Relaxed structures from a DFT study of a Si dangling bond (backed by three Si) near the interface of HfO2/SiO2 on Si(001)

They can include metastable forms and reference structures, such as a clean host or a free molecule. Learned potentials proposed many of the starting structures, and made any amorphous part.

A reaction's end (H6Hf33NO130Si122, net moment 1 μB), relaxed in r2SCAN:
292
Lattice="10.8885 0 0 0 10.8885 0 1.0762 -0.3654 37.9438" pbc="T T T"
O 2.904 2.7 0.096
Si 4.047 3.859 0.25
O 8.348 8.106 0.193
Si 9.476 9.281 0.238
Si 1.597 1.768 0.378
Si 1.998 7.056 0.359
Si 4.084 9.415 0.39
Si 7.435 1.753 0.527
Si 9.001 3.588 0.52
Si 7.193 6.994 0.465
H 0.411 4.284 0.865
Si 0.246 8.161 1.531
Si 2.799 0.071 1.599
Si 8.508 0.05 1.685
Si 5.655 2.781 1.651
Si 0.15 2.972 1.71
Si 3.044 5.469 1.698
Si 5.639 8.241 1.709
Si 8.258 5.391 1.806
Si 4.263 1.373 2.973
Si 9.796 6.785 2.971
Si 1.521 9.55 2.99
Si 7.062 9.592 3.025
Si 9.79 1.398 3.126
Si 1.641 4.162 3.121
Si 4.353 6.834 3.094
Si 6.898 4.104 3.166
Si 8.422 8.173 4.347
Si 0.254 0.017 4.443
Si 5.647 0.034 4.366
Si 2.967 2.733 4.416
Si 8.352 2.739 4.431
Si 0.236 5.498 4.428
Si 2.918 8.21 4.367
Si 5.637 5.498 4.524
Si 4.298 9.554 5.75
Si 1.612 1.382 5.794
Si 6.993 1.376 5.768
Si 4.272 4.105 5.816
Si 9.748 4.11 5.768
Si 1.579 6.866 5.771
Si 7.07 6.853 5.791
Si 9.744 9.538 5.758
Si 8.369 0.011 7.102
Si 0.221 2.743 7.131
Si 5.661 2.749 7.138
Si 2.913 5.49 7.134
Si 0.215 8.194 7.139
Si 5.671 8.203 7.129
Si 2.962 0.025 7.154
Si 8.405 5.469 7.155
Si 4.325 1.396 8.514
Si 9.724 1.372 8.472
Si 1.568 4.131 8.492
Si 7.019 4.099 8.5
Si 4.304 6.823 8.49
Si 9.755 6.836 8.522
Si 1.582 9.541 8.497
Si 7.036 9.561 8.498
Si 11.067 -0.008 9.828
Si 2.965 2.799 9.834
Si 5.701 0.04 9.864
Si 8.36 2.72 9.854
Si 5.659 5.459 9.861
Si 11.103 5.465 9.879
Si 2.96 8.192 9.858
Si 8.376 8.192 9.874
Si 1.572 1.394 11.074
Si 9.694 4.101 11.197
Si 1.593 6.833 11.22
Si 6.999 6.829 11.225
Si 4.362 9.55 11.198
Si 7.035 1.371 11.288
Si 4.327 4.117 11.274
Si 9.715 9.549 11.268
Si 2.975 0.099 12.406
Si 11.071 2.671 12.435
Si 2.972 5.526 12.609
Si 8.346 5.472 12.583
Si 5.689 8.195 12.635
Si 11.117 8.184 12.583
Si 8.337 -0.027 12.699
Si 5.685 2.74 12.663
Si 1.538 4.052 13.719
Si 1.676 9.619 13.751
Si 4.287 1.323 13.939
Si 9.794 1.336 13.93
Si 9.741 6.825 13.941
Si 7.019 4.13 14.04
Si 4.261 6.931 14.052
Si 7.01 9.493 14.163
Si 2.63 2.527 15.077
Si 10.946 5.191 15.085
Si 0.563 0.192 15.172
Si 8.736 2.973 15.2
Si 3.283 8.783 15.231
Si 5.852 5.775 15.322
Si 5.101 10.411 15.25
Si 8.248 7.855 15.47
O 1.573 1.398 15.617
O 9.852 4.091 15.685
O 7.064 6.775 15.77
H 0.849 5.818 16.166
O 3.057 3.343 16.415
O 8.188 2.187 16.524
O 11.201 10.253 16.569
H 5.375 -0.043 16.65
O 5.107 5.426 16.728
O 2.491 8.658 16.693
O 8.915 8.107 16.957
Si 1.285 9.369 17.546
O 6.478 3.565 17.871
Si 7.858 2.727 18.018
Si 2.591 3.391 17.966
O 10.032 5.921 17.99
O 1.067 3.987 18.084
Si 5.315 4.659 18.129
Si 9.788 7.511 18.203
O 11.226 8.252 18.233
O 9.223 3.482 18.507
O 2.681 1.905 18.571
O 3.829 4.219 18.643
Si 10.5 4.505 18.656
O 1.967 10.271 18.701
O 7.432 1.524 18.983
O 5.953 5.576 19.3
Si 2.073 0.772 19.535
O 9.002 7.747 19.63
O 0.572 1.293 19.897
O 6.667 10.081 19.985
O 10.723 4.759 20.225
Si 7.532 0.556 20.262
O 9.131 0.273 20.427
Si 6.389 5.194 20.817
O 2.939 0.592 20.88
Si 10.39 1.044 21.058
O 7.832 4.534 21.084
Si 9.195 7.999 21.227
Hf 5.999 8.811 21.319
O 5.283 4.162 21.442
O 6.385 6.669 21.514
O 10.369 8.959 21.581
O 7.084 1.213 21.658
O 3.253 5.762 21.666
Hf 9.719 4.474 21.838
O 10.03 2.428 21.902
O 4.148 8.235 21.884
O 9.318 6.588 22.079
O 1.549 7.701 22.15
O 7.858 8.583 22.057
O 2.851 3.147 22.175
Si 3.888 4.371 22.2
O 11.037 0.286 22.338
Si 3.013 7.189 22.373
O 5.39 10.285 22.581
Hf 3.149 1.04 22.799
Hf 0.689 9.236 23.126
O 11.293 4.822 23.152
Hf 7.582 6.644 23.341
O 2.579 9.959 23.288
Hf 6.578 0.855 23.546
O 4.905 1.966 23.59
O 1.586 1.818 23.737
O 6.471 5.015 23.821
O 3.838 4.608 23.856
Hf 10.432 1.543 23.963
O 8.407 1.989 24.011
O 8.86 4.871 23.953
O 3.345 7.213 24.048
O 5.88 7.622 24.046
Hf 4.435 9.198 24.129
Hf 1.845 3.831 24.182
Hf 10.428 6.032 24.747
O 11.461 7.825 24.659
O 10.626 10.603 24.732
O 8.732 7.456 24.795
O 6.215 10.152 24.897
O 3.711 0.342 25.05
Hf 7.503 3.612 25.021
Hf 5.041 5.927 24.99
O 10.995 3.079 25.263
O 1.379 5.481 25.477
O 6.581 1.673 25.553
Hf 4.541 2.202 25.729
O 2.715 3.011 25.903
O 5.586 4.013 25.928
Hf 2.154 7.319 26.014
O 3.711 8.777 26.03
O 6.705 6.264 26.325
O 3.759 6.027 26.512
O 8.594 9.773 26.531
O 9.783 5.987 26.62
Hf 6.806 -0.244 26.765
O 1.446 0.778 26.837
Hf 8.294 7.588 26.789
Hf 10.513 10.426 26.791
O 7.995 3.752 26.913
O 1.269 9.118 26.863
Hf 3.008 10.477 26.898
O 9.918 1.458 27.038
Hf 0.931 2.715 27.164
O 4.686 0.881 27.349
O 6.484 8.803 27.541
Hf 6.512 4.907 27.898
O 9.964 7.937 28.024
O 1.946 6.908 28.077
O 7.261 1.136 28.195
O 10.384 3.91 28.221
O 2.238 3.787 28.321
Hf 8.873 2.488 28.4
O 4.908 3.656 28.444
Hf 3.372 5.469 28.498
O 8.011 6.176 28.562
Hf 9.94 5.843 28.763
O 5.226 6.371 28.848
O 2.743 9.735 28.856
O 10.613 10.331 28.869
Hf 11.709 8.508 28.976
Hf 5.601 1.888 29.211
O 0.92 1.857 29.344
O 7.307 3.478 29.421
Hf 5.771 8.314 29.374
O 5.413 10.468 29.64
O 3.731 1.505 29.896
O 11.049 6.924 30.112
Hf 2.345 2.961 30.205
O 9.271 1.859 30.283
O 7.398 8.248 30.343
O 2.904 5.1 30.383
Hf 3.614 10.356 30.492
Hf 10.893 0.477 30.589
O 9.529 4.628 30.795
O 4.372 8.439 30.836
O 0.886 9.342 30.886
O 5.849 2.514 31.232
Hf 7.942 3.245 31.434
O 1.939 0.851 31.609
O 1.053 3.675 31.655
Si 7.684 8.401 31.925
Si 10.556 4.441 32.033
O 3.488 3.367 32.077
O 7.065 4.92 32.131
Hf 11.122 7.831 32.124
O 2.354 7.198 32.228
O 9.126 7.801 32.216
O 9.863 0.06 32.261
O 7.442 9.936 32.346
Si 4.828 2.597 32.502
Hf 2.482 5.167 32.457
O 7.782 1.686 32.635
O 11.223 5.788 32.631
O 3.235 9.822 32.636
O 6.428 7.586 32.674
Si 8.404 0.235 32.923
O 4.274 1.105 32.867
O 4.663 5.927 32.916
Hf 4.015 7.935 32.911
Si 2.77 0.447 32.97
O 9.784 3.512 33.13
Si 6.307 5.949 33.077
O 5.443 3.322 33.829
O 11.17 8.706 33.911
O 2.01 0.639 34.344
O 2.394 5.204 34.43
O 8.299 0.076 34.55
O 7.005 5.976 34.549
O 3.343 7.641 34.785
O 11.587 2.79 34.87
Si 10.026 3.486 34.905
O 9.471 5.039 34.984
O 3.506 2.508 35.299
O 8.789 2.528 35.346
Si 5.124 2.792 35.349
O 9.165 7.569 35.251
Si 10.7 8.158 35.341
Si 1.986 1.897 35.372
Si 8.382 6.151 35.397
Si 2.382 6.479 35.417
Si 7.816 1.246 35.549
O 6.203 1.568 35.495
O 11.734 6.958 35.722
O 5.445 3.809 36.593
O 10.803 9.238 36.589
O 1.846 1.302 36.883
N 10.625 3.919 36.877
H 11.642 3.872 36.866
H 10.45 4.919 36.919
O 2.809 5.921 36.894
O 7.899 5.985 36.952
O 8.077 0.708 37.051
H 5.794 9.624 37.118
O 4.103 7.886 37.873

A reaction's end (H6Hf33NO130Si122, net moment 1 μB), relaxed in r2SCAN:
292
Lattice="10.8885 0 0 0 10.8885 0 1.0762 -0.3654 37.9438" pbc="T T T"
O 2.827 2.767 0.108
H 10.542 5.624 0.169
O 8.375 8.063 0.159
Si 4.035 3.864 0.279
Si 9.479 9.262 0.257
Si 1.605 1.731 0.432
Si 2.07 7.095 0.373
Si 4.141 9.428 0.418
Si 7.207 6.981 0.508
Si 7.572 1.86 0.563
Si 9.229 3.643 0.717
Si 0.272 8.164 1.532
Si 2.847 0.068 1.612
Si 5.692 2.804 1.616
Si 8.514 0.035 1.672
Si 3.06 5.484 1.71
Si 5.655 8.224 1.735
Si 0.131 2.748 1.892
Si 8.256 5.405 1.866
Si 4.298 1.403 2.957
Si 9.794 6.815 3
Si 1.553 9.543 2.997
Si 7.064 9.603 3.026
Si 1.589 4.175 3.069
Si 4.365 6.829 3.124
Si 9.785 1.286 3.193
Si 6.897 4.093 3.182
Si 5.649 0.045 4.367
Si 8.353 2.708 4.413
Si 2.959 2.757 4.366
Si 0.227 5.501 4.431
Si 2.928 8.202 4.374
Si 8.421 8.197 4.36
Si 5.639 5.491 4.54
Si 0.276 10.838 4.485
Si 4.302 9.558 5.748
Si 1.625 1.386 5.77
Si 6.996 1.377 5.775
Si 4.259 4.099 5.808
Si 9.738 4.095 5.754
Si 1.582 6.859 5.773
Si 7.073 6.855 5.791
Si 9.753 9.512 5.795
Si 2.966 0.032 7.145
Si 8.373 0.009 7.107
Si 0.225 2.738 7.113
Si 5.65 2.743 7.13
Si 2.915 5.485 7.133
Si 8.406 5.46 7.145
Si 5.675 8.204 7.125
Si 0.219 8.169 7.157
Si 4.325 1.391 8.515
Si 9.729 1.374 8.466
Si 1.566 4.125 8.484
Si 7.012 4.096 8.488
Si 4.306 6.823 8.484
Si 9.755 6.815 8.527
Si 1.584 9.542 8.49
Si 7.038 9.558 8.497
Si 11.067 -0.01 9.822
Si 8.358 2.719 9.844
Si 2.962 2.794 9.828
Si 5.703 0.036 9.862
Si 5.659 5.457 9.854
Si 11.104 5.451 9.88
Si 2.962 8.192 9.851
Si 8.377 8.186 9.87
Si 1.571 1.39 11.07
Si 9.691 4.094 11.194
Si 1.593 6.83 11.212
Si 6.998 6.826 11.219
Si 4.363 9.547 11.195
Si 7.037 1.37 11.281
Si 4.325 4.115 11.266
Si 9.715 9.546 11.261
Si 2.975 0.096 12.402
Si 11.069 2.664 12.431
Si 2.972 5.523 12.602
Si 8.347 5.471 12.575
Si 5.688 8.191 12.63
Si 11.117 8.182 12.577
Si 8.337 -0.03 12.693
Si 5.685 2.738 12.655
Si 1.536 4.049 13.712
Si 1.676 9.616 13.747
Si 4.287 1.321 13.934
Si 9.793 1.333 13.927
Si 9.74 6.824 13.936
Si 7.02 4.129 14.028
Si 4.26 6.926 14.047
Si 7.008 9.492 14.156
Si 2.628 2.524 15.068
Si 10.944 5.189 15.077
Si 0.564 0.191 15.166
Si 8.735 2.977 15.188
Si 3.284 8.779 15.224
Si 5.1 10.408 15.245
Si 5.856 5.772 15.312
Si 8.244 7.854 15.463
O 1.574 1.396 15.62
O 9.851 4.09 15.688
O 7.063 6.772 15.775
H 0.846 5.814 16.161
O 3.055 3.342 16.409
O 8.175 2.198 16.516
H 5.373 -0.048 16.646
O 11.2 10.253 16.568
O 5.115 5.41 16.721
O 2.491 8.653 16.692
O 8.91 8.11 16.955
Si 1.284 9.365 17.537
O 6.462 3.545 17.907
Si 7.854 2.722 18.011
Si 2.585 3.392 17.955
O 10.025 5.923 17.991
O 1.06 3.984 18.081
Si 5.306 4.653 18.124
Si 9.785 7.514 18.194
O 11.224 8.253 18.233
O 9.214 3.482 18.51
O 2.675 1.908 18.569
O 3.817 4.223 18.641
Si 10.493 4.504 18.643
O 1.965 10.265 18.699
O 7.455 1.501 18.968
O 5.941 5.578 19.297
Si 2.064 0.77 19.52
O 9.003 7.748 19.63
O 11.45 1.288 19.888
O 6.663 10.077 19.986
O 10.717 4.755 20.218
Si 7.53 0.551 20.256
O 9.125 0.258 20.451
Si 6.376 5.19 20.809
O 2.927 0.594 20.873
Si 10.389 1.039 21.055
O 7.821 4.536 21.09
Si 9.19 7.996 21.225
Hf 5.991 8.803 21.309
O 5.274 4.157 21.44
O 6.369 6.662 21.515
O 7.069 1.219 21.647
O 10.355 8.961 21.598
O 3.245 5.762 21.668
Hf 9.713 4.472 21.823
O 10.027 2.423 21.901
O 4.14 8.236 21.895
O 9.316 6.585 22.081
O 7.846 8.571 22.053
O 2.837 3.149 22.171
Si 3.879 4.369 22.194
O 1.541 7.701 22.155
O 11.05 0.289 22.335
Si 3.004 7.188 22.375
O 5.389 10.278 22.576
Hf 3.135 1.04 22.784
O 11.283 4.819 23.148
Hf 0.686 9.24 23.127
Hf 7.572 6.636 23.33
O 2.579 9.961 23.29
Hf 6.569 0.854 23.532
O 4.891 1.959 23.582
O 1.584 1.819 23.742
O 6.46 5.009 23.825
O 3.832 4.602 23.854
Hf 10.427 1.546 23.953
O 8.4 1.986 24.007
O 8.85 4.869 23.953
O 5.871 7.616 24.046
O 3.336 7.208 24.051
Hf 4.432 9.195 24.123
Hf 1.836 3.833 24.176
Hf 10.42 6.037 24.732
O 11.453 7.833 24.664
O 10.626 10.608 24.732
O 8.718 7.455 24.787
O 6.211 10.15 24.89
Hf 7.496 3.61 25.013
Hf 5.029 5.926 24.987
O 3.707 0.339 25.063
O 10.988 3.076 25.26
O 6.57 1.674 25.545
O 1.368 5.484 25.47
Hf 4.53 2.202 25.717
O 2.706 3.015 25.905
O 5.579 4.013 25.936
Hf 2.147 7.319 26.012
O 3.706 8.774 26.03
O 6.688 6.275 26.328
O 3.749 6.023 26.514
O 8.596 9.77 26.52
O 9.777 5.996 26.608
Hf 6.814 -0.242 26.751
Hf 8.288 7.586 26.78
Hf 10.514 10.424 26.786
O 1.445 0.778 26.852
O 7.984 3.758 26.909
O 1.27 9.121 26.87
Hf 3.012 10.476 26.902
O 9.913 1.455 27.034
Hf 0.927 2.717 27.156
O 4.679 0.897 27.355
O 6.487 8.82 27.555
Hf 6.495 4.916 27.89
O 9.961 7.943 28.023
O 1.932 6.904 28.074
O 7.254 1.134 28.19
O 10.377 3.914 28.203
O 2.224 3.793 28.325
Hf 8.864 2.496 28.375
O 4.889 3.673 28.459
Hf 3.366 5.472 28.498
O 8.01 6.17 28.55
Hf 9.942 5.855 28.748
O 5.212 6.391 28.851
O 2.759 9.719 28.867
O 10.605 10.334 28.873
Hf 11.708 8.511 28.976
Hf 5.583 1.88 29.2
O 0.907 1.867 29.353
O 7.281 3.464 29.404
Hf 5.76 8.329 29.383
O 5.398 10.486 29.659
O 3.712 1.506 29.896
O 11.057 6.932 30.115
Hf 2.341 2.967 30.202
O 9.261 1.878 30.273
O 2.893 5.11 30.389
O 7.371 8.201 30.372
Hf 3.594 10.365 30.515
Hf 10.878 0.487 30.585
O 9.522 4.663 30.739
O 4.397 8.47 30.883
O 0.901 9.359 30.885
O 5.831 2.494 31.239
Hf 7.908 3.233 31.39
O 1.922 0.856 31.603
O 1.042 3.684 31.66
Si 7.7 8.395 31.941
Si 10.565 4.504 31.951
O 3.486 3.374 32.077
O 7.058 4.915 32.081
Hf 11.154 7.861 32.135
O 9.162 7.835 32.205
O 9.864 0.09 32.285
O 2.387 7.202 32.252
O 7.447 9.94 32.322
Si 4.813 2.586 32.517
Hf 2.504 5.178 32.467
O 7.789 1.696 32.621
O 11.223 5.808 32.629
O 3.187 9.827 32.685
O 6.491 7.576 32.758
Si 8.389 0.238 32.931
O 4.234 1.104 32.884
Hf 4.053 7.951 32.935
Si 2.721 0.462 32.987
O 4.711 5.935 32.953
O 9.745 3.588 33.056
Si 6.362 5.924 33.097
O 5.42 3.293 33.853
O 11.195 8.7 33.931
O 1.887 0.752 34.307
O 2.429 5.212 34.438
O 7.179 5.817 34.51
O 8.232 0.062 34.555
Si 9.939 3.403 34.703
O 3.406 7.651 34.8
O 11.456 2.852 35.117
O 8.714 2.519 35.209
O 9.259 7.437 35.234
O 3.446 2.526 35.316
O 9.631 4.884 35.304
Si 1.929 1.91 35.447
Si 5.082 2.781 35.383
Si 2.457 6.486 35.435
Si 10.748 8.131 35.364
O 6.156 1.543 35.538
Si 8.463 6.05 35.483
Si 7.774 1.235 35.572
O 11.816 6.964 35.74
O 5.415 3.806 36.603
O 10.804 9.218 36.593
H 10.866 4.881 36.715
O 1.85 1.254 36.921
O 2.905 5.933 36.901
O 7.869 5.982 36.987
O 8.18 0.83 37.067
H 1.36 4.114 37.153
H 5.875 9.648 37.162
N 11.367 4.472 37.51
O 4.145 7.928 37.844

A reaction's end (H6Hf33NO130Si122, net moment 1 μB), relaxed in r2SCAN:
292
Lattice="10.8885 0 0 0 10.8885 0 1.0762 -0.3654 37.9438" pbc="T T T"
O 3.049 8.335 0.022
O 2.815 2.754 0.111
O 8.344 8.077 0.16
Si 4.023 3.846 0.271
Si 9.476 9.242 0.251
Si 1.596 1.716 0.429
Si 2.053 7.083 0.356
Si 9.668 4.053 0.539
Si 7.193 6.98 0.499
Si 4.152 9.45 0.472
Si 7.251 1.513 0.58
Si 0.263 8.137 1.526
Si 5.621 2.741 1.646
Si 2.837 0.075 1.652
Si 3.035 5.465 1.705
Si 8.469 10.838 1.716
Si 8.303 5.413 1.813
Si 5.654 8.205 1.766
Si 0.139 2.754 1.89
Si 4.245 1.394 3.03
Si 9.786 6.815 3.01
Si 1.526 9.531 2.995
Si 6.94 4.058 3.111
Si 1.596 4.151 3.091
Si 4.351 6.796 3.122
Si 7.053 9.538 3.096
Si 9.745 1.297 3.159
Si 5.634 0.024 4.393
Si 2.93 2.75 4.433
Si 8.343 2.696 4.435
Si 0.219 5.486 4.433
Si 2.914 8.184 4.381
Si 8.422 8.155 4.418
Si 0.239 -0.043 4.471
Si 5.663 5.441 4.504
Si 1.587 1.366 5.797
Si 6.983 1.359 5.792
Si 4.273 4.09 5.821
Si 9.734 4.084 5.769
Si 1.571 6.842 5.782
Si 7.059 6.806 5.809
Si 4.286 9.534 5.765
Si 9.746 9.51 5.812
Si 8.364 -0.001 7.127
Si 0.204 2.724 7.141
Si 2.917 5.476 7.141
Si 5.663 8.176 7.135
Si 2.945 0.01 7.159
Si 5.645 2.727 7.153
Si 8.396 5.432 7.171
Si 0.215 8.159 7.168
Si 4.311 1.374 8.524
Si 9.713 1.361 8.493
Si 1.564 4.112 8.492
Si 7.007 4.073 8.515
Si 4.296 6.808 8.504
Si 9.747 6.803 8.537
Si 1.575 9.523 8.511
Si 7.027 9.537 8.505
Si 11.058 -0.025 9.839
Si 2.955 2.78 9.84
Si 5.692 0.018 9.87
Si 8.347 2.701 9.873
Si 5.651 5.442 9.871
Si 11.1 5.44 9.888
Si 2.954 8.178 9.871
Si 8.369 8.171 9.882
Si 1.564 1.377 11.082
Si 9.687 4.083 11.207
Si 1.585 6.816 11.227
Si 6.991 6.813 11.233
Si 4.355 9.535 11.209
Si 7.023 1.35 11.299
Si 4.317 4.099 11.28
Si 9.706 9.531 11.275
Si 2.968 0.084 12.415
Si 11.063 2.653 12.442
Si 2.965 5.51 12.614
Si 8.341 5.458 12.588
Si 5.682 8.18 12.641
Si 11.11 8.17 12.59
Si 8.329 -0.046 12.707
Si 5.676 2.723 12.669
Si 1.53 4.037 13.721
Si 1.669 9.605 13.759
Si 4.279 1.308 13.948
Si 9.786 1.321 13.935
Si 9.734 6.812 13.947
Si 7.013 4.116 14.04
Si 4.253 6.916 14.055
Si 7.001 9.478 14.17
Si 2.622 2.513 15.078
Si 10.94 5.178 15.086
Si 0.557 0.182 15.177
Si 8.73 2.964 15.197
Si 3.277 8.768 15.235
Si 5.848 5.763 15.32
Si 5.093 10.395 15.258
Si 8.238 7.842 15.471
O 1.566 1.388 15.629
O 9.847 4.078 15.693
O 7.059 6.759 15.782
H 0.845 5.804 16.167
O 3.054 3.337 16.412
O 8.179 2.183 16.524
O 11.195 10.243 16.577
H 5.367 -0.062 16.66
O 5.096 5.415 16.725
O 2.486 8.644 16.701
O 8.907 8.104 16.959
Si 1.28 9.356 17.547
O 6.474 3.565 17.883
Si 7.853 2.724 18.013
Si 2.587 3.385 17.96
O 10.022 5.914 17.988
O 1.062 3.978 18.085
Si 5.305 4.655 18.125
Si 9.781 7.505 18.198
O 11.22 8.242 18.24
O 9.218 3.473 18.514
O 2.679 1.897 18.564
O 3.822 4.211 18.646
Si 10.495 4.499 18.647
O 1.96 10.259 18.706
O 7.428 1.517 18.976
O 5.939 5.581 19.295
Si 2.066 0.766 19.524
O 8.995 7.741 19.629
O 0.566 1.294 19.888
O 6.664 10.078 19.98
O 10.72 4.76 20.218
Si 7.528 0.554 20.253
O 9.126 0.27 20.428
Si 6.379 5.196 20.808
O 2.931 0.593 20.874
Si 10.387 1.046 21.048
O 7.824 4.541 21.082
Si 9.19 7.999 21.222
Hf 5.993 8.809 21.308
O 5.277 4.162 21.438
O 6.374 6.669 21.51
O 7.077 1.216 21.647
O 10.358 8.965 21.581
O 3.247 5.766 21.66
Hf 9.712 4.476 21.823
O 10.025 2.429 21.895
O 4.14 8.241 21.881
O 9.317 6.591 22.08
O 1.541 7.705 22.145
O 7.85 8.579 22.051
O 2.84 3.153 22.166
Si 3.881 4.373 22.19
O 11.039 0.292 22.33
Si 3.005 7.193 22.365
O 5.384 10.287 22.57
Hf 3.14 1.044 22.786
O 11.285 4.825 23.142
Hf 0.685 9.243 23.117
Hf 7.575 6.646 23.329
O 2.576 9.964 23.283
Hf 6.57 0.86 23.53
O 4.896 1.971 23.576
O 1.582 1.823 23.733
O 3.832 4.609 23.848
O 6.462 5.018 23.815
O 8.852 4.875 23.948
Hf 10.427 1.55 23.95
O 8.401 1.992 24.002
O 3.338 7.215 24.041
O 5.872 7.625 24.036
Hf 4.43 9.201 24.116
Hf 1.837 3.837 24.17
Hf 10.423 6.041 24.728
O 11.455 7.837 24.653
O 10.625 10.611 24.725
O 8.724 7.462 24.783
O 6.212 10.157 24.883
O 3.708 0.349 25.046
Hf 7.497 3.616 25.005
Hf 5.031 5.934 24.978
O 10.989 3.084 25.254
O 6.572 1.68 25.54
O 1.372 5.489 25.463
Hf 4.532 2.212 25.712
O 2.707 3.021 25.897
O 5.581 4.022 25.925
Hf 2.148 7.326 26.004
O 3.706 8.783 26.021
O 6.694 6.281 26.316
O 3.751 6.032 26.503
O 8.597 9.778 26.516
O 9.786 6.004 26.605
Hf 6.815 -0.231 26.743
O 1.443 0.787 26.839
Hf 8.293 7.592 26.775
Hf 10.514 10.432 26.78
O 7.988 3.764 26.898
O 1.268 9.128 26.858
Hf 3.009 10.486 26.889
O 9.913 1.463 27.025
Hf 0.927 2.725 27.151
O 4.676 0.904 27.342
O 6.484 8.826 27.531
Hf 6.5 4.921 27.88
O 9.962 7.948 28.021
O 1.935 6.912 28.064
O 7.253 1.145 28.18
O 10.376 3.923 28.205
O 2.225 3.797 28.317
Hf 8.865 2.5 28.371
O 4.893 3.68 28.444
Hf 3.368 5.474 28.486
O 8.015 6.171 28.542
Hf 9.946 5.862 28.748
O 5.214 6.397 28.834
O 2.753 9.738 28.849
O 10.607 10.341 28.863
Hf 0.823 8.519 28.969
Hf 5.584 1.89 29.195
O 0.904 1.877 29.342
O 7.286 3.477 29.396
Hf 5.758 8.334 29.354
O 5.401 10.506 29.641
O 3.71 1.527 29.885
O 11.061 6.941 30.111
Hf 2.33 2.981 30.204
O 9.259 1.881 30.265
O 7.371 8.182 30.334
O 2.884 5.12 30.373
Hf 3.594 10.388 30.493
Hf 10.883 0.495 30.576
O 9.528 4.657 30.775
O 4.39 8.483 30.837
O 0.907 9.371 30.875
O 5.833 2.512 31.232
Hf 7.912 3.252 31.383
O 1.922 0.881 31.597
O 1.04 3.693 31.677
Si 7.705 8.412 31.898
Si 10.559 4.5 32.002
O 3.489 3.398 32.06
O 7.065 4.933 32.072
Hf 11.161 7.872 32.128
O 2.394 7.22 32.224
O 9.168 7.87 32.182
O 7.442 9.969 32.222
O 9.866 0.097 32.269
Si 4.813 2.612 32.507
Hf 2.5 5.199 32.454
O 7.796 1.716 32.617
O 11.224 5.822 32.644
O 3.206 9.854 32.642
O 6.505 7.603 32.735
Si 8.379 0.244 32.883
O 4.237 1.133 32.883
O 4.73 5.962 32.928
Hf 4.077 7.971 32.88
Si 2.73 0.48 32.977
O 9.749 3.595 33.118
Si 6.378 5.95 33.087
O 5.41 3.326 33.846
O 11.206 8.702 33.928
O 1.911 0.75 34.31
O 2.483 5.272 34.415
O 8.187 0.013 34.493
O 7.199 5.843 34.495
O 3.451 7.74 34.748
Si 9.94 3.377 34.776
O 11.466 2.831 35.121
O 9.315 7.396 35.245
O 8.75 2.418 35.27
O 3.44 2.542 35.326
Si 5.073 2.786 35.365
O 9.592 4.835 35.384
Si 2.546 6.552 35.399
Si 10.784 8.126 35.366
Si 7.736 1.166 35.529
O 6.134 1.537 35.483
Si 1.928 1.91 35.457
Si 8.474 6.034 35.497
O 1.02 7.017 35.757
O 5.431 3.78 36.608
O 10.801 9.217 36.597
O 3.115 6.026 36.816
O 1.861 1.217 36.921
O 8.01 0.606 37.013
H 11.497 5.402 37.012
O 7.818 6.018 36.982
H 5.87 9.649 37.199
H 1.83 4.358 37.328
H 9.932 2.782 37.597
N 11.845 4.722 37.675
